Relaxed structures: Fm-3m Pt(100) on Pm-3m LaZn(100)

9 cells of Pt(100) on 5 of LaZn(100), with [01-1] along [012]; the film is strained by +0.1% and +0.1% in the plane and +0.0% along its normal. The learned potential PET-MAD placed the film on the substrate, for up to three pairs of terminations. DFT then relaxed up to 6 Å on each side of the interface, with the rest of the substrate held and the rest of the film rigid, and the same atoms of each slab alone.

The interface (La20Pt54Zn20), relaxed in r2SCAN+rVV10:
94
Lattice="3.7364 7.4728 0 -7.4728 3.7364 0 0 0 38.4" pbc="T T F"
La -3.738 3.726 7.279
La -0.001 3.726 7.279
La -3.738 7.463 7.279
La -0.001 7.463 7.279
La -3.738 11.199 7.279
Zn -1.865 1.863 8.905
Zn -5.602 5.599 8.905
Zn -1.865 5.599 8.905
Zn 1.871 5.599 8.905
Zn -1.865 9.336 8.905
La -3.738 3.735 10.858
La -0.001 3.735 10.858
La -3.738 7.472 10.858
La -0.001 7.472 10.858
La 3.735 7.472 10.858
Zn -1.868 1.868 12.651
Zn -5.605 5.605 12.651
Zn -1.868 5.605 12.651
Zn 1.868 5.605 12.651
Zn -1.868 9.341 12.651
La 0 0 14.52
La -3.736 3.736 14.52
La 0 3.736 14.52
La -3.736 7.473 14.52
La 0 7.473 14.52
Zn -1.752 1.985 16.353
Zn -1.982 5.473 16.356
Zn 1.991 5.5 16.35
Zn -1.994 9.465 16.358
Zn -5.619 5.594 16.631
La -0.011 7.473 17.415
La -0.356 3.364 18.707
La -3.411 4.103 18.696
La -4.119 7.806 18.696
La -3.379 10.861 18.708
Zn 0.935 5.839 19.687
Zn -1.643 6.523 19.687
Zn 1.619 8.413 19.691
Zn -0.954 9.101 19.692
Zn -5.618 5.6 19.798
Pt -0.126 1.43 21.243
Pt -5.182 3.621 21.242
Pt 1.421 3.846 21.239
Pt -3.636 6.035 21.239
Pt -2.648 2.656 21.345
Pt -1.115 4.811 21.347
Pt 2.645 6.367 21.349
Pt -2.674 8.57 21.342
Pt -0.014 7.467 21.446
Pt -5.618 5.602 23.258
Pt -0.622 3.106 23.388
Pt -3.143 4.359 23.387
Pt 0.638 5.584 23.375
Pt -1.899 6.816 23.373
Pt -4.376 8.077 23.387
Pt 1.869 8.122 23.374
Pt -0.667 9.352 23.373
Pt -3.123 10.598 23.388
Pt -0.003 1.249 25.322
Pt -2.512 2.484 25.337
Pt -5.003 3.744 25.322
Pt 1.239 3.721 25.322
Pt -1.254 4.981 25.338
Pt -3.762 6.216 25.322
Pt 2.474 6.23 25.337
Pt -0.015 7.469 25.326
Pt -2.502 8.709 25.338
Pt -0.637 3.11 27.263
Pt -3.128 4.355 27.263
Pt -5.619 5.601 27.263
Pt 0.609 5.601 27.263
Pt -1.882 6.846 27.263
Pt -4.373 8.092 27.263
Pt 1.854 8.092 27.263
Pt -0.637 9.337 27.263
Pt -3.128 10.583 27.263
Pt -0.013 1.242 29.221
Pt -2.504 2.487 29.221
Pt -4.995 3.733 29.221
Pt 1.232 3.733 29.221
Pt -1.258 4.978 29.221
Pt -3.749 6.224 29.221
Pt 2.478 6.224 29.221
Pt -0.013 7.469 29.221
Pt -2.504 8.715 29.221
Pt -0.635 3.112 31.131
Pt -3.126 4.357 31.131
Pt -5.617 5.603 31.131
Pt 0.61 5.603 31.131
Pt -1.881 6.848 31.131
Pt -4.372 8.094 31.131
Pt 1.856 8.094 31.131
Pt -0.635 9.339 31.131
Pt -3.126 10.584 31.131

The strained slab of Fm-3m Pt(100) alone (Pt54), relaxed in r2SCAN+rVV10:
54
Lattice="3.7364 7.4728 0 -7.4728 3.7364 0 0 0 23.04" pbc="T T F"
Pt -0.018 1.24 6.685
Pt -2.509 2.486 6.685
Pt -5 3.731 6.685
Pt 1.227 3.731 6.685
Pt -1.264 4.977 6.685
Pt -3.755 6.222 6.685
Pt 2.472 6.222 6.685
Pt -0.018 7.468 6.685
Pt -2.509 8.713 6.685
Pt -0.641 3.108 8.609
Pt -3.132 4.354 8.609
Pt -5.623 5.599 8.609
Pt 0.605 5.599 8.609
Pt -1.886 6.845 8.609
Pt -4.377 8.091 8.609
Pt 1.85 8.09 8.609
Pt -0.641 9.336 8.609
Pt -3.132 10.581 8.609
Pt -0.019 1.239 10.555
Pt -2.51 2.485 10.555
Pt -5.001 3.731 10.555
Pt 1.227 3.73 10.555
Pt -1.264 4.976 10.555
Pt -3.755 6.221 10.555
Pt 2.472 6.221 10.555
Pt -0.019 7.467 10.555
Pt -2.51 8.712 10.555
Pt -0.642 3.107 12.496
Pt -3.133 4.353 12.496
Pt -5.624 5.598 12.496
Pt 0.604 5.598 12.496
Pt -1.887 6.844 12.496
Pt -4.378 8.089 12.496
Pt 1.849 8.089 12.496
Pt -0.642 9.335 12.496
Pt -3.133 10.58 12.496
Pt -0.018 1.239 14.454
Pt -2.509 2.485 14.454
Pt -5 3.73 14.454
Pt 1.227 3.73 14.454
Pt -1.264 4.976 14.454
Pt -3.755 6.221 14.454
Pt 2.473 6.221 14.454
Pt -0.018 7.467 14.454
Pt -2.509 8.712 14.454
Pt -0.64 3.109 16.364
Pt -3.131 4.354 16.364
Pt -5.622 5.6 16.364
Pt 0.605 5.6 16.364
Pt -1.886 6.845 16.364
Pt -4.377 8.091 16.364
Pt 1.851 8.091 16.364
Pt -0.64 9.336 16.364
Pt -3.131 10.582 16.364

The interface (La20Pt54Zn20), relaxed in r2SCAN+rVV10:
94
Lattice="3.7364 7.4728 0 -7.4728 3.7364 0 0 0 38.4" pbc="T T F"
Zn -1.862 1.861 6.718
Zn -5.598 5.598 6.718
Zn -1.862 5.598 6.718
Zn 1.875 5.598 6.718
Zn -1.862 9.334 6.718
La -3.733 3.729 8.383
La 0.003 3.729 8.383
La -3.733 7.466 8.383
La 0.003 7.466 8.383
La -3.733 11.202 8.383
Zn -1.861 1.869 10.243
Zn -5.597 5.605 10.243
Zn -1.861 5.605 10.243
Zn 1.876 5.605 10.243
Zn -1.861 9.342 10.243
La 0 0 12.11
La -3.736 3.736 12.11
La 0 3.736 12.11
La -3.736 7.473 12.11
La 0 7.473 12.11
Zn -1.868 1.868 13.978
Zn -5.605 5.605 13.978
Zn -1.868 5.605 13.978
Zn 1.868 5.605 13.978
Zn -1.868 9.341 13.978
La 0.006 3.733 15.723
La -3.739 3.764 15.823
La -3.733 7.435 15.827
La 0.037 7.47 15.827
La 3.709 7.466 15.825
Zn -1.82 1.974 17.528
Zn 1.833 5.485 17.532
Zn -5.717 5.644 17.535
Zn -1.752 5.559 17.527
Zn -1.866 9.327 17.529
La 0 3.729 19.629
La -3.974 3.884 19.635
La 3.593 7.218 19.645
La -3.491 7.298 19.647
La 0.171 7.697 19.642
Pt -1.223 1.252 21.743
Pt -2.413 4.939 21.727
Pt 1.271 6.138 21.722
Pt -4.999 6.184 21.741
Pt -3.687 2.377 21.923
Pt -6.121 3.715 21.931
Pt -1.296 7.408 21.928
Pt -3.728 8.761 21.936
Pt 0.032 3.692 22.229
Pt -4.282 4.346 23.899
Pt -3.131 6.778 23.898
Pt 3.111 6.856 23.901
Pt 0.679 8.007 23.896
Pt -1.837 9.299 23.913
Pt 0.684 1.776 23.96
Pt -1.888 3.043 23.957
Pt 1.946 4.35 23.959
Pt -0.623 5.611 23.956
Pt -1.215 1.203 25.903
Pt -3.715 2.435 25.881
Pt -6.184 3.685 25.882
Pt 0.03 3.693 25.878
Pt -2.46 4.938 25.903
Pt -4.951 6.186 25.904
Pt 1.273 6.185 25.904
Pt -1.229 7.438 25.881
Pt -3.697 8.689 25.882
Pt 0.653 1.825 27.822
Pt -1.838 3.071 27.822
Pt -4.329 4.316 27.822
Pt 1.898 4.316 27.822
Pt -0.593 5.561 27.822
Pt -3.084 6.807 27.822
Pt 3.144 6.807 27.822
Pt 0.653 8.052 27.822
Pt -1.838 9.298 27.822
Pt -1.215 1.203 29.78
Pt -3.705 2.448 29.78
Pt -6.196 3.694 29.78
Pt 0.031 3.693 29.78
Pt -2.46 4.939 29.78
Pt -4.951 6.184 29.78
Pt 1.276 6.184 29.78
Pt -1.215 7.43 29.78
Pt -3.705 8.675 29.78
Pt 0.654 1.827 31.69
Pt -1.837 3.072 31.69
Pt -4.328 4.318 31.69
Pt 1.9 4.318 31.69
Pt -0.591 5.563 31.69
Pt -3.082 6.809 31.69
Pt 3.145 6.809 31.69
Pt 0.654 8.054 31.69
Pt -1.837 9.3 31.69
